Relaxed surfaces of Zr3Sn5Pd4Ti2Fe2 (P42/nmc)

Miller indices refer to the conventional cell with roughly a = 4.4 Å, c = 31.4 Å. A slab's termination, or an adsorbate's site, needn't be the most stable one. Unless it was free, the lattice is the bulk crystal's, which may come from another functional.

A (001) slab (4 Fe, 8 Pd, 10 Sn, 4 Ti and 6 Zr atoms, net moment 6.5 μB), relaxed in r2SCAN with the first 22 atoms held:
32
Lattice="4.4562 0 0 0 4.4562 0 0 0 44.9247" pbc="T T F"
Pd 0 2.228 12.094
Sn 0 0 13.664
Zr 2.228 2.228 13.7
Pd 2.228 0 15.289
Zr 0 0 16.891
Sn 2.228 2.228 16.891
Pd 0 2.228 18.493
Sn 0 0 20.118
Zr 2.228 2.228 20.082
Pd 2.228 0 21.688
Sn 2.228 2.228 23.237
Ti 0 0 23.281
Fe 0 2.228 24.748
Fe 2.228 0 24.771
Ti 2.228 2.228 26.238
Sn 0 0 26.282
Pd 0 2.228 27.832
Zr 0 0 29.437
Sn 2.228 2.228 29.401
Pd 2.228 0 31.026
Sn 0 0 32.628
Zr 2.228 2.228 32.628
Sn 0 0 7.427
Ti 2.228 2.228 7.6
Fe 2.228 0 9.001
Fe 0 2.228 8.977
Ti 0 0 10.51
Sn 2.228 2.228 10.56
Pd 0 2.228 34.212
Zr 0 0 35.791
Sn 2.228 2.228 35.887
Pd 2.228 0 37.305

A (100) slab (12 Fe, 24 Pd, 30 Sn, 12 Ti and 18 Zr atoms, net moment 15.2 μB), relaxed in r2SCAN:
96
Lattice="4.4562 0 0 0 31.4743 0 0 0 26.1404" pbc="T T F"
Sn 2.228 18.958 7.232
Sn 2.228 25.203 7.349
Sn 2.228 0.04 7.357
Sn 2.228 6.204 7.417
Sn 2.228 12.779 7.441
Pd 0 14.322 7.498
Zr 2.228 15.933 7.457
Pd 0 20.66 7.533
Zr 2.228 3.052 7.603
Pd 0 4.699 7.638
Fe 0 23.718 7.629
Zr 2.228 28.294 7.632
Pd 0 29.835 7.639
Ti 2.228 9.11 7.667
Fe 0 7.618 7.754
Ti 2.228 22.175 7.798
Pd 2.228 10.972 9.588
Zr 0 12.591 9.578
Zr 0 19.015 9.6
Fe 2.228 7.813 9.723
Sn 0 15.832 9.67
Pd 2.228 17.402 9.654
Fe 2.228 23.668 9.73
Zr 0 31.427 9.733
Pd 2.228 1.579 9.794
Sn 0 3.158 9.796
Ti 0 6.312 9.835
Sn 0 9.402 9.801
Sn 0 22.148 9.797
Ti 0 25.122 9.78
Pd 2.228 26.695 9.753
Sn 0 28.224 9.788
Sn 2.228 12.544 11.837
Ti 2.228 9.357 11.925
Pd 0 14.172 11.857
Zr 2.228 15.775 11.883
Sn 2.228 18.988 11.894
Pd 0 20.541 11.924
Ti 2.228 22.146 11.943
Pd 0 4.728 12.046
Sn 2.228 6.305 11.99
Fe 0 7.858 11.988
Fe 0 23.661 11.996
Sn 2.228 25.148 11.991
Zr 2.228 28.287 12.011
Pd 0 29.855 12.007
Sn 2.228 31.457 12.02
Zr 2.228 3.142 12.052
Pd 2.228 11.01 14.094
Zr 0 12.595 14.088
Sn 0 15.754 14.12
Pd 2.228 17.356 14.134
Zr 0 18.924 14.13
Sn 0 22.064 14.149
Fe 2.228 23.55 14.145
Ti 0 6.38 14.215
Fe 2.228 7.879 14.152
Sn 0 9.432 14.15
Ti 0 25.066 14.197
Pd 2.228 26.671 14.217
Sn 0 28.224 14.246
Pd 2.228 1.565 14.283
Sn 0 3.193 14.303
Zr 0 31.436 14.257
Sn 2.228 6.335 16.34
Ti 2.228 9.425 16.306
Sn 2.228 12.58 16.344
Pd 0 14.158 16.347
Sn 2.228 25.064 16.343
Fe 0 7.924 16.418
Zr 2.228 15.784 16.408
Sn 2.228 18.988 16.353
Pd 0 20.517 16.387
Ti 2.228 22.09 16.36
Fe 0 23.543 16.411
Zr 2.228 28.196 16.54
Pd 0 29.81 16.486
Sn 2.228 31.38 16.47
Zr 2.228 3.146 16.562
Pd 0 4.766 16.552
Ti 0 25.037 18.343
Fe 2.228 8.12 18.386
Ti 0 6.627 18.474
Pd 2.228 11.038 18.503
Zr 0 12.685 18.538
Pd 2.228 17.377 18.501
Zr 0 18.918 18.509
Fe 2.228 23.493 18.511
Pd 2.228 1.415 18.642
Pd 2.228 26.552 18.607
Sn 0 2.958 18.699
Sn 0 9.533 18.723
Zr 0 31.279 18.683
Sn 0 15.697 18.783
Sn 0 22.009 18.792
Sn 0 28.254 18.909

A (101) slab (12 Fe, 24 Pd, 30 Sn, 12 Ti and 18 Zr atoms, net moment 15.5 μB), relaxed in r2SCAN:
96
Lattice="4.4562 0 0 0 31.7882 0 0 0 29.1413" pbc="T T F"
Sn 2.228 12.405 7.666
Pd 0 13.873 7.827
Zr 2.228 15.489 7.986
Sn 2.228 18.501 8.198
Pd 0 20.123 8.702
Ti 0 5.805 9.128
Sn 2.228 24.64 9.115
Ti 2.228 21.586 9.156
Fe 0 23.133 9.198
Fe 2.228 7.277 9.325
Sn 0 8.709 9.274
Pd 2.228 10.242 9.446
Zr 0 11.821 9.643
Zr 2.228 27.666 9.806
Pd 0 29.19 10.017
Sn 2.228 30.884 9.972
Sn 0 15.041 10.188
Pd 2.228 16.607 10.375
Zr 0 18.203 10.533
Zr 2.228 2.088 10.56
Pd 0 3.696 10.775
Sn 2.228 5.235 11.105
Sn 0 21.28 11.14
Fe 0 6.835 11.301
Fe 2.228 22.797 11.269
Ti 2.228 8.347 11.541
Ti 0 24.231 11.514
Pd 2.228 25.794 11.694
Sn 2.228 11.47 11.886
Sn 0 27.308 11.93
Pd 0 13.08 12.126
Zr 0 30.505 12.305
Zr 2.228 14.67 12.358
Pd 2.228 0.311 12.565
Sn 0 1.896 12.775
Sn 2.228 17.86 12.806
Pd 0 19.399 13.033
Ti 0 5.049 13.272
Ti 2.228 20.984 13.263
Fe 2.228 6.527 13.492
Fe 0 22.48 13.518
Sn 0 8.082 13.693
Sn 2.228 23.956 13.703
Pd 2.228 9.638 13.933
Zr 0 11.22 14.134
Zr 2.228 27.07 14.14
Pd 0 28.628 14.342
Sn 0 14.342 14.578
Sn 2.228 30.217 14.564
Pd 2.228 15.931 14.799
Zr 2.228 1.551 15.007
Zr 0 17.489 15.001
Pd 0 3.133 15.209
Sn 2.228 4.689 15.449
Sn 0 20.603 15.438
Fe 0 6.244 15.649
Fe 2.228 22.079 15.623
Ti 2.228 7.722 15.87
Ti 0 23.575 15.878
Pd 2.228 25.16 16.108
Sn 0 26.698 16.336
Sn 2.228 10.875 16.366
Pd 0 12.46 16.576
Zr 2.228 14.053 16.836
Zr 0 29.889 16.783
Pd 2.228 31.479 17.016
Sn 2.228 17.251 17.212
Sn 0 1.301 17.255
Pd 0 18.765 17.447
Ti 0 4.423 17.6
Ti 2.228 20.328 17.627
Fe 2.228 5.936 17.84
Fe 0 21.762 17.873
Sn 0 7.536 18.037
Sn 2.228 23.278 18.002
Pd 2.228 9.075 18.366
Zr 0 10.683 18.581
Zr 2.228 26.356 18.609
Pd 0 27.952 18.766
Sn 2.228 29.518 18.953
Pd 2.228 15.369 19.124
Sn 0 13.675 19.17
Zr 0 16.892 19.335
Zr 2.228 0.95 19.498
Pd 0 2.529 19.696
Fe 0 5.494 19.816
Sn 2.228 4.061 19.867
Fe 2.228 21.426 19.943
Ti 2.228 6.966 20.014
Sn 0 19.919 20.027
Ti 0 22.973 19.985
Pd 2.228 24.436 20.439
Sn 0 26.058 20.943
Zr 0 29.069 21.155
Pd 2.228 30.685 21.314
Sn 0 0.366 21.475

A (102) slab (12 Fe, 24 Pd, 30 Sn, 12 Ti and 18 Zr atoms, net moment 17.3 μB), relaxed in r2SCAN:
96
Lattice="4.4562 0 0 0 32.7118 0 0 0 27.4775" pbc="T T F"
Sn 2.228 11.709 7.658
Zr 2.228 27.908 7.765
Pd 0 13.143 8.006
Sn 0 21.428 8.024
Pd 0 29.326 8.076
Ti 0 4.979 8.254
Sn 2.228 30.998 8.259
Zr 2.228 14.732 8.4
Fe 2.228 22.817 8.45
Fe 2.228 6.412 8.636
Sn 0 7.837 8.769
Sn 2.228 17.683 9.037
Pd 2.228 9.331 9.142
Ti 0 24.138 9.142
Zr 2.228 1.125 9.237
Pd 2.228 25.623 9.201
Zr 0 10.87 9.544
Pd 0 2.69 9.642
Pd 0 19.229 9.632
Sn 0 27.144 9.687
Ti 2.228 20.702 10.077
Sn 2.228 4.167 10.15
Fe 0 5.718 10.542
Sn 0 13.973 10.512
Zr 0 30.274 10.531
Fe 0 22.134 10.626
Pd 2.228 15.496 10.914
Ti 2.228 7.18 10.975
Pd 2.228 31.814 10.995
Sn 2.228 23.565 11.057
Zr 0 17.045 11.28
Sn 0 0.644 11.397
Sn 2.228 10.223 11.722
Zr 2.228 26.606 11.835
Pd 0 11.784 12.172
Sn 0 20.031 12.216
Ti 0 3.69 12.281
Pd 0 28.124 12.271
Zr 2.228 13.326 12.624
Fe 2.228 5.121 12.687
Fe 2.228 21.46 12.693
Sn 2.228 29.668 12.708
Sn 0 6.628 13.08
Ti 0 22.934 13.131
Pd 2.228 8.134 13.509
Sn 2.228 16.429 13.488
Zr 2.228 0.003 13.567
Pd 2.228 24.461 13.589
Zr 0 9.676 13.911
Pd 0 17.929 13.889
Pd 0 1.544 13.968
Sn 0 25.961 13.99
Ti 2.228 19.456 14.346
Sn 2.228 3.051 14.398
Fe 0 4.557 14.791
Sn 0 12.722 14.769
Fe 0 20.93 14.784
Zr 0 29.064 14.854
Ti 2.228 5.989 15.196
Pd 2.228 14.267 15.206
Sn 2.228 22.359 15.261
Pd 2.228 30.607 15.305
Zr 0 15.784 15.642
Sn 0 32.167 15.755
Sn 2.228 9.034 16.081
Zr 2.228 25.345 16.198
Sn 0 18.826 16.42
Ti 0 2.499 16.503
Pd 0 10.576 16.483
Pd 0 26.895 16.564
Fe 2.228 3.961 16.935
Zr 2.228 12.117 16.946
Fe 2.228 20.256 16.852
Sn 2.228 28.417 16.965
Sn 0 5.511 17.327
Ti 0 21.688 17.4
Pd 2.228 6.988 17.836
Sn 2.228 15.246 17.79
Pd 2.228 23.161 17.845
Zr 2.228 31.52 17.934
Zr 0 8.553 18.241
Pd 0 0.347 18.336
Pd 0 16.767 18.277
Ti 2.228 18.252 18.335
Sn 0 24.708 18.441
Sn 2.228 1.842 18.709
Fe 0 3.267 18.841
Fe 0 19.573 19.028
Zr 0 27.658 19.078
Ti 2.228 4.7 19.224
Sn 0 11.392 19.218
Pd 2.228 13.064 19.402
Sn 2.228 20.963 19.454
Pd 2.228 29.248 19.471
Zr 0 14.482 19.712
Sn 0 30.681 19.819
